Relaxed structures from a DFT study of atomic F adsorbed on Co/Si-terminated CoSi(100)

They can include metastable forms and reference structures, such as a clean host or a free molecule. Learned potentials proposed many of the starting structures, and made any amorphous part.

A slab (Co48FSi48), relaxed in rev-vdW-DF2 with the first 48 atoms held:
97
Lattice="12.4992 0 0 -3.1248 9.3744 0 0 0 22.5" pbc="T T F"
Co 0 2.219 6
Co 6.25 2.219 6
Co 3.125 5.344 6
Co 9.374 5.344 6
Co 0 8.469 6
Co 6.25 8.469 6
Si 0.983 0 6.055
Si 7.232 0 6.055
Si 4.107 3.125 6.055
Si 10.357 3.125 6.055
Si 0.983 6.25 6.055
Si 7.232 6.25 6.055
Si 4.687 0.58 6.874
Si 10.937 0.58 6.874
Co 2.468 1.562 6.929
Co 8.718 1.562 6.929
Si 1.562 3.704 6.874
Si 7.812 3.704 6.874
Co -0.657 4.687 6.929
Co 5.593 4.687 6.929
Si -1.562 6.829 6.874
Si 4.687 6.829 6.874
Co 2.468 7.812 6.929
Co 8.718 7.812 6.929
Co 4.687 2.468 8.21
Co 10.937 2.468 8.21
Co 1.562 5.593 8.21
Co 7.812 5.593 8.21
Co -1.562 8.718 8.21
Co 4.687 8.718 8.21
Si 0.58 1.562 8.264
Si 6.829 1.562 8.264
Si 3.704 4.687 8.264
Si 9.954 4.687 8.264
Si 0.58 7.812 8.264
Si 6.829 7.812 8.264
Co 5.344 0 9.139
Co 11.594 0 9.139
Si 3.125 0.983 9.084
Si 9.374 0.983 9.084
Co 2.219 3.125 9.139
Co 8.469 3.125 9.139
Si 0 4.107 9.084
Si 6.25 4.107 9.084
Co -0.906 6.25 9.139
Co 5.344 6.25 9.139
Si 3.125 7.232 9.084
Si 9.374 7.232 9.084
Co 0.01 2.216 10.425
Co 6.261 2.216 10.426
Co 3.136 5.343 10.427
Co 9.386 5.339 10.428
Co 0.016 8.468 10.426
Co 6.265 8.473 10.428
Si 0.985 -0.001 10.492
Si 7.237 0.002 10.492
Si 4.107 3.125 10.492
Si 10.351 3.112 10.508
Si 0.983 6.247 10.494
Si 7.233 6.25 10.49
Si 4.696 0.573 11.304
Si 10.949 0.566 11.3
Co 2.485 1.537 11.311
Co 8.739 1.523 11.347
Si 1.569 3.694 11.302
Si 7.817 3.704 11.291
Co -0.641 4.652 11.313
Co 5.606 4.669 11.306
Si -1.547 6.815 11.299
Si 4.693 6.825 11.302
Co 2.483 7.789 11.309
Co 8.742 7.779 11.306
Co 4.731 2.497 12.61
Co 10.967 2.458 12.632
Co 1.608 5.61 12.613
Co 7.857 5.643 12.611
Co -1.498 8.734 12.603
Co 4.739 8.736 12.599
Si 0.611 1.547 12.842
Si 6.853 1.547 12.815
Si 3.734 4.675 12.845
Si 9.989 4.668 12.85
Si 0.621 7.793 12.844
Si 6.852 7.824 12.845
Co 2.214 3.074 13.405
Co 8.447 3.111 13.354
Si 6.345 4.083 13.45
Co -0.899 6.192 13.401
Co 5.337 6.206 13.409
Co 2.217 9.327 13.412
Co 8.511 9.303 13.373
Si 3.227 0.949 13.471
Si 0.089 4.055 13.467
Si 3.222 7.203 13.466
Si 9.492 7.183 13.455
Si 9.509 0.918 13.625
F 9.138 0.863 15.225

A slab (Co48FSi48), relaxed in rev-vdW-DF2 with the first 48 atoms held:
97
Lattice="12.4992 0 0 -3.1248 9.3744 0 0 0 22.5" pbc="T T F"
Co 0 2.219 6
Co 6.25 2.219 6
Co 3.125 5.344 6
Co 9.374 5.344 6
Co 0 8.469 6
Co 6.25 8.469 6
Si 0.983 0 6.055
Si 7.232 0 6.055
Si 4.107 3.125 6.055
Si 10.357 3.125 6.055
Si 0.983 6.25 6.055
Si 7.232 6.25 6.055
Si 4.687 0.58 6.874
Si 10.937 0.58 6.874
Co 2.468 1.562 6.929
Co 8.718 1.562 6.929
Si 1.562 3.704 6.874
Si 7.812 3.704 6.874
Co -0.657 4.687 6.929
Co 5.593 4.687 6.929
Si -1.562 6.829 6.874
Si 4.687 6.829 6.874
Co 2.468 7.812 6.929
Co 8.718 7.812 6.929
Co 4.687 2.468 8.21
Co 10.937 2.468 8.21
Co 1.562 5.593 8.21
Co 7.812 5.593 8.21
Co -1.562 8.718 8.21
Co 4.687 8.718 8.21
Si 0.58 1.562 8.264
Si 6.829 1.562 8.264
Si 3.704 4.687 8.264
Si 9.954 4.687 8.264
Si 0.58 7.812 8.264
Si 6.829 7.812 8.264
Co 5.344 0 9.139
Co 11.594 0 9.139
Si 3.125 0.983 9.084
Si 9.374 0.983 9.084
Co 2.219 3.125 9.139
Co 8.469 3.125 9.139
Si 0 4.107 9.084
Si 6.25 4.107 9.084
Co -0.906 6.25 9.139
Co 5.344 6.25 9.139
Si 3.125 7.232 9.084
Si 9.374 7.232 9.084
Co -0.003 2.213 10.436
Co 6.271 2.224 10.429
Co 3.138 5.34 10.425
Co 9.378 5.354 10.38
Co 0.008 8.467 10.425
Co 6.26 8.462 10.43
Si 4.111 3.123 10.49
Si 10.343 3.161 10.542
Si 7.235 6.235 10.518
Si 0.981 6.251 10.489
Si -2.144 9.363 10.495
Si 4.107 9.37 10.489
Si 4.694 0.571 11.301
Si 10.943 0.578 11.307
Co 2.482 1.534 11.312
Co 8.734 1.526 11.307
Si 1.569 3.693 11.295
Si 7.856 3.728 11.295
Co -0.621 4.662 11.295
Co 5.615 4.665 11.313
Si -1.577 6.771 11.319
Si 4.693 6.816 11.306
Co 2.483 7.786 11.307
Co 8.729 7.77 11.321
Co 4.726 2.49 12.608
Co 10.976 2.517 12.648
Co 1.607 5.612 12.6
Co -1.514 8.729 12.605
Co 4.732 8.732 12.61
Co 7.882 5.597 12.681
Si 0.601 1.54 12.832
Si 6.85 1.538 12.831
Si 3.724 4.665 12.831
Si 0.62 7.805 12.845
Si 6.856 7.775 12.843
Co 8.469 3.055 13.337
Co 2.201 3.071 13.405
Si 6.348 4.05 13.45
Si 0.077 4.077 13.437
Co -0.89 6.196 13.387
Co 5.329 6.186 13.413
Si 9.495 7.174 13.446
Co 2.215 9.327 13.407
Co 8.468 9.308 13.402
Si 3.22 0.944 13.471
Si 9.477 0.923 13.45
Si 3.217 7.197 13.472
Si 9.962 4.664 13.835
F 9.91 4.599 15.482
